Relaxed structures from a DFT study of Sn(NMe2)4 adsorbed on bare Si0.5Ge0.5(100), with buckled dimers (p(2×2))

They can include metastable forms and reference structures, such as a clean host or a free molecule. Learned potentials proposed many of the starting structures, and made any amorphous part.

A slab (C8Ge28H40N4Si28Sn), relaxed in r2SCAN+rVV10 with the first 32 atoms held:
109
Lattice="11.0667 0 0 0 11.0667 0 0 0 34" pbc="T T F"
H 3.598 0.842 5.015
H 9.121 0.841 5.006
H 4.704 1.916 5.021
H 10.257 1.954 5.036
H 0.807 3.582 5.037
H 6.372 3.599 5.017
H 1.93 4.685 5.029
H 7.483 4.721 5.046
H 9.133 6.326 5.044
H 3.584 6.371 5
H 4.724 7.489 5.036
H 10.237 7.505 5.044
H 0.831 9.102 5.049
H 6.342 9.119 5.042
H 1.928 10.234 5.017
H 7.467 10.225 5.018
Ge 2.767 0 5.959
Ge 8.3 0 5.959
Si 0 2.767 5.959
Ge 5.533 2.767 5.959
Ge 2.767 5.533 5.959
Si 8.3 5.533 5.959
Si 0 8.3 5.959
Si 5.533 8.3 5.959
Si 1.383 1.383 7.343
Ge 6.917 1.383 7.343
Si 4.15 4.15 7.343
Ge 9.683 4.15 7.343
Si 1.383 6.917 7.343
Si 6.917 6.917 7.343
Ge 4.15 9.683 7.343
Ge 9.683 9.683 7.343
Si 5.533 -0.001 8.717
Si 2.712 2.828 8.678
Si 0.058 5.52 8.702
Ge 5.542 5.52 8.721
Si 8.249 8.316 8.685
Ge 0.002 0.036 8.758
Ge 8.348 2.715 8.78
Ge 2.754 8.266 8.75
Ge 4.097 1.407 9.993
Si 6.938 4.12 10.043
Ge 9.652 6.901 9.967
Si 1.383 9.689 10.067
Si 9.743 1.389 10.233
Si 1.375 4.157 10.157
Ge 4.164 6.895 10.222
Ge 6.892 9.687 10.162
Si 8.319 5.48 11.309
Ge 5.508 2.796 11.406
Ge 11.046 8.297 11.396
Si 2.75 11.059 11.363
Ge 8.305 0.031 11.634
Si 0.041 2.78 11.579
Si 5.526 8.314 11.61
Ge 2.751 5.502 11.674
Si 6.981 6.781 12.712
Si 4.04 9.737 12.841
Si 1.534 1.412 12.853
Ge 9.59 4.171 12.87
Ge 6.957 1.568 13.015
Ge 1.357 7.063 12.995
Si 9.708 9.647 12.952
Ge 4.204 4.041 13.053
Si 4.861 0.696 13.642
Si 0.726 10.445 13.614
Ge 8.828 7.651 13.994
Si 6.206 5.001 14.06
Si 10.591 5.965 14.097
Ge 2.357 8.883 14.439
Ge 3.184 2.24 14.514
Ge 7.952 3.269 14.559
H 4.881 7.519 14.813
H 3.796 6.165 15.177
H 7.306 10.131 15.31
H 10.967 3.494 15.481
C 4.66 6.735 15.538
H 5.576 10.368 15.627
N 5.827 5.836 15.695
N 10.802 5.57 15.784
C 0.297 4.273 16.134
H 1.395 4.259 16.057
C 6.562 10.184 16.109
Sn 7.553 7.323 16.302
H 10.867 7.587 16.387
H 4.556 4.357 16.515
H 4.401 7.2 16.489
H 1.319 6.719 16.626
H 6.784 0.006 16.716
C 0.224 6.618 16.665
H 6.284 4.094 16.814
C 5.504 4.851 16.756
N 6.554 8.985 16.903
H 0.029 4.015 17.165
H 8.36 4.578 17.317
H 4.561 9.191 17.58
H 5.421 5.356 17.72
H 11.008 6.404 17.702
C 5.577 9.016 17.968
N 7.888 6.477 18.12
C 8.422 5.137 18.253
H 5.577 8.075 18.522
H 9.48 5.147 18.553
H 5.795 9.826 18.679
H 7.872 4.578 19.024
H 7.936 8.355 19.065
C 8.261 7.329 19.233
H 9.349 7.338 19.404
H 7.789 6.971 20.159

A slab (C8Ge28H40N4Si28Sn), relaxed in r2SCAN+rVV10 with the first 32 atoms held:
109
Lattice="11.0667 0 0 0 11.0667 0 0 0 34" pbc="T T F"
H 3.598 0.842 5.015
H 9.121 0.841 5.006
H 4.704 1.916 5.021
H 10.257 1.954 5.036
H 0.807 3.582 5.037
H 6.372 3.599 5.017
H 1.93 4.685 5.029
H 7.483 4.721 5.046
H 9.133 6.326 5.044
H 3.584 6.371 5
H 4.724 7.489 5.036
H 10.237 7.505 5.044
H 0.831 9.102 5.049
H 6.342 9.119 5.042
H 1.928 10.234 5.017
H 7.467 10.225 5.018
Ge 2.767 0 5.959
Ge 8.3 0 5.959
Si 0 2.767 5.959
Ge 5.533 2.767 5.959
Ge 2.767 5.533 5.959
Si 8.3 5.533 5.959
Si 0 8.3 5.959
Si 5.533 8.3 5.959
Si 1.383 1.383 7.343
Ge 6.917 1.383 7.343
Si 4.15 4.15 7.343
Ge 9.683 4.15 7.343
Si 1.383 6.917 7.343
Si 6.917 6.917 7.343
Ge 4.15 9.683 7.343
Ge 9.683 9.683 7.343
Si 5.524 0.002 8.724
Si 2.704 2.819 8.679
Si 0.046 5.499 8.697
Ge 5.547 5.526 8.72
Ge 2.779 8.262 8.734
Si 8.247 8.31 8.686
Ge 0.008 0.041 8.758
Ge 8.345 2.739 8.795
Ge 4.078 1.404 10.011
Ge 9.664 6.898 9.957
Si 1.442 9.708 10.028
Si 6.964 4.183 10.075
Si 9.736 1.397 10.233
Si 1.335 4.112 10.157
Ge 4.175 6.888 10.225
Ge 6.878 9.674 10.16
Ge 0.059 8.276 11.279
Si 2.74 0.002 11.415
Ge 5.544 2.802 11.384
Si 8.323 5.554 11.393
Si 0.029 2.734 11.642
Ge 2.705 5.491 11.607
Si 5.501 8.332 11.641
Ge 8.328 11.062 11.599
Si 9.827 9.581 12.746
Si 1.459 1.27 12.938
Ge 9.585 4.186 12.923
Si 6.942 6.872 12.86
Ge 1.372 7.061 12.928
Si 3.974 9.67 12.9
Ge 6.901 1.485 12.97
Ge 4.043 3.989 13.022
Si 4.8 0.627 13.652
Si 6.15 4.81 13.661
Ge 8.917 7.74 13.99
Si 0.55 10.408 14.028
Si 10.641 6.016 14.094
Ge 3.143 2.194 14.519
Ge 7.809 3.264 14.491
Ge 2.359 8.733 14.511
H 9.116 0.664 14.789
H 10.466 1.751 15.168
H 6.446 9.243 15.387
C 9.896 0.882 15.519
H 2.037 5.64 15.461
N 10.796 10.782 15.673
H 6.148 10.96 15.729
N 11.028 5.78 15.778
H 1.293 4.134 16.035
C 1.266 5.231 16.117
C 6.402 9.982 16.192
Sn 9.292 9.045 16.283
H 9.02 5.71 16.41
H 1.184 0.995 16.522
H 9.424 1.134 16.469
C 0.706 0.034 16.742
H 9.902 4.202 16.663
C 9.995 5.298 16.681
H 5.56 9.715 16.846
H 1.477 10.335 16.785
N 7.643 10.04 16.919
H 1.528 5.497 17.148
H 0.994 8.243 17.227
H 7.427 0.962 17.607
H 0.197 0.088 17.707
H 10.223 5.6 17.71
C 7.635 11.016 17.985
N 10.182 8.708 18.079
C 0.462 8.182 18.179
H 0.465 7.127 18.484
H 8.597 11.033 18.502
H 6.859 10.783 18.729
H 1.04 8.74 18.93
H 8.331 8.656 19.075
C 9.365 8.342 19.219
H 9.369 7.256 19.403
H 9.742 8.828 20.129
